Relaxed structures: R3m MoS2(0001) on Fdd2 PdF4(100)

3 cells of MoS2(0001) on 1 of PdF4(100), with [10-10] along [01-1]; the film is strained by +1.5% and −1.0% in the plane and +0.3% along its normal. The learned potential PET-MAD placed the film on the substrate, for up to three pairs of terminations. DFT then relaxed up to 6 Å on each side of the interface, with the rest of the substrate held and the rest of the film rigid, and the same atoms of each slab alone.

The interface (40 F, 12 Mo, 10 Pd and 24 S atoms), relaxed in r2SCAN+rVV10:
86
Lattice="5.4834 0 0 2.6379 4.8072 0 0 0 60.48" pbc="T T F"
F 3.426 1.442 6.779
F 4.721 3.71 7.121
Pd 4.273 2.283 8.187
F 2.721 3.004 8.859
F 4.053 0.612 9.284
F 1.327 0.597 9.443
F 5.388 3.046 9.637
Pd 2.699 0.015 10.537
F 2.749 1.612 11.465
F 6.821 4.039 11.644
F 5.502 1.573 11.797
F 4.069 4.036 11.786
Pd 5.441 0.071 12.858
F 4.078 0.738 13.919
F 2.622 3.173 13.918
F 1.303 0.769 14.072
F 5.397 3.142 14.071
Pd 6.76 2.475 15.133
F 2.759 1.631 16.193
F 6.831 3.991 16.194
F 5.501 1.631 16.347
F 4.09 3.991 16.346
Pd 4.018 2.475 17.408
F 4.045 0.769 18.468
F 2.655 3.142 18.469
F 1.336 0.738 18.621
F 5.364 3.173 18.622
Pd 2.699 0.071 19.683
F 2.771 1.587 20.744
F 6.82 4.035 20.743
F 5.512 1.587 20.896
F 4.078 4.035 20.897
Pd 5.441 0.071 21.957
F 4.078 0.738 23.019
F 2.622 3.173 23.018
F 1.303 0.769 23.172
F 5.397 3.142 23.171
Pd 6.768 2.48 24.227
F 2.838 1.674 25.182
F 6.874 4.005 25.25
F 5.565 1.721 25.586
F 4.072 4.069 25.931
Pd 3.971 2.355 26.627
F 3.778 0.474 27.243
F 2.259 2.689 27.552
F 5.036 2.914 28.19
Pd 6.704 3.964 28.684
F 0.122 0.036 29.245
F 3.011 0.217 29.807
F 6.91 2.676 30.027
S 1.96 1.214 32.175
S 4.665 2.824 32.154
S 7.379 4.432 32.182
Mo 5.612 1.231 33.717
Mo 2.836 2.829 33.713
Mo 5.546 4.428 33.714
S 1.963 1.219 35.256
S 4.667 2.824 35.255
S 7.376 4.425 35.258
S 3.805 1.193 38.276
S 6.512 2.795 38.276
S 3.735 4.398 38.276
Mo 1.973 1.201 39.83
Mo 4.68 2.803 39.83
Mo 7.387 4.406 39.83
S 3.804 1.195 41.383
S 6.511 2.798 41.383
S 3.734 4.4 41.383
S 5.632 1.193 44.498
S 2.856 2.795 44.498
S 5.563 4.398 44.498
Mo 3.801 1.201 46.051
Mo 6.508 2.803 46.051
Mo 3.732 4.406 46.051
S 5.631 1.195 47.605
S 2.855 2.798 47.605
S 5.562 4.4 47.605
S 1.983 1.172 50.637
S 4.69 2.774 50.637
S 7.397 4.377 50.637
Mo 5.633 1.18 52.188
Mo 2.857 2.783 52.188
Mo 5.564 4.385 52.188
S 1.981 1.174 53.741
S 4.688 2.777 53.741
S 7.395 4.379 53.741

The strained slab of R3m MoS2(0001) alone (12 Mo and 24 S atoms), relaxed in r2SCAN+rVV10:
36
Lattice="5.4834 0 0 2.6379 4.8072 0 0 0 35.84" pbc="T T F"
S 1.953 1.208 7.114
S 4.66 2.81 7.114
S 7.367 4.413 7.114
Mo 5.604 1.212 8.666
Mo 2.828 2.815 8.666
Mo 5.535 4.417 8.666
S 1.953 1.207 10.216
S 4.66 2.81 10.216
S 7.367 4.412 10.216
S 3.794 1.19 13.261
S 6.501 2.792 13.261
S 3.725 4.395 13.261
Mo 1.962 1.198 14.815
Mo 4.669 2.8 14.815
Mo 7.377 4.403 14.815
S 3.793 1.192 16.367
S 6.5 2.795 16.367
S 3.724 4.397 16.367
S 5.622 1.19 19.483
S 2.846 2.792 19.483
S 5.553 4.395 19.483
Mo 3.79 1.198 21.037
Mo 6.497 2.8 21.037
Mo 3.721 4.403 21.037
S 5.621 1.192 22.589
S 2.845 2.795 22.589
S 5.552 4.397 22.589
S 1.972 1.169 25.622
S 4.68 2.771 25.622
S 7.387 4.373 25.622
Mo 5.622 1.177 27.173
Mo 2.846 2.78 27.173
Mo 5.553 4.382 27.173
S 1.971 1.171 28.726
S 4.678 2.774 28.726
S 7.385 4.376 28.726
